Relaxed crystal structures

LuReB2 (Pnma), relaxed in r2SCAN:
{"group": "Pnma", "cell": {"a": 5.812, "b": 5.217, "c": 6.368}, "sites": [["Lu", "4c", 0.0177, 0.25, 0.1647], ["Re", "4c", 0.1816, 0.25, 0.6869], ["B", "8d", 0.1366, 0.5751, 0.4673]]}

ThMoB2 (Pnma), relaxed in PBE:
{"group": "Pnma", "cell": {"a": 6.141, "b": 5.49, "c": 6.764}, "sites": [["Th", "4c", 0.0081, 0.25, 0.1566], ["Mo", "4c", 0.1836, 0.25, 0.6872], ["B", "8d", 0.1225, 0.5827, 0.4655]]}

ScReB2 (Pnma), relaxed in r2SCAN:
{"group": "Pnma", "cell": {"a": 5.676, "b": 5.149, "c": 6.265}, "sites": [["Sc", "4c", 0.0204, 0.25, 0.1683], ["Re", "4c", 0.1823, 0.25, 0.6871], ["B", "8d", 0.1403, 0.5749, 0.4709]]}

ScReB2 (Pnma), relaxed in PBE:
{"group": "Pnma", "cell": {"a": 5.689, "b": 5.169, "c": 6.279}, "sites": [["Sc", "4c", 0.0206, 0.25, 0.1683], ["Re", "4c", 0.1825, 0.25, 0.6872], ["B", "8d", 0.1397, 0.5755, 0.4714]]}

LuTcB2 (Pnma), relaxed in r2SCAN:
{"group": "Pnma", "cell": {"a": 5.843, "b": 5.201, "c": 6.346}, "sites": [["Lu", "4c", 0.0168, 0.25, 0.1634], ["Tc", "4c", 0.1816, 0.25, 0.6858], ["B", "8d", 0.134, 0.5767, 0.466]]}

MgRuB2 (Pnma), relaxed in r2SCAN:
{"group": "Pnma", "cell": {"a": 5.584, "b": 5.038, "c": 6.186}, "sites": [["Mg", "4c", 0.0015, 0.25, 0.1562], ["Ru", "4c", 0.1747, 0.25, 0.6859], ["B", "8d", 0.1421, 0.5772, 0.4731]]}
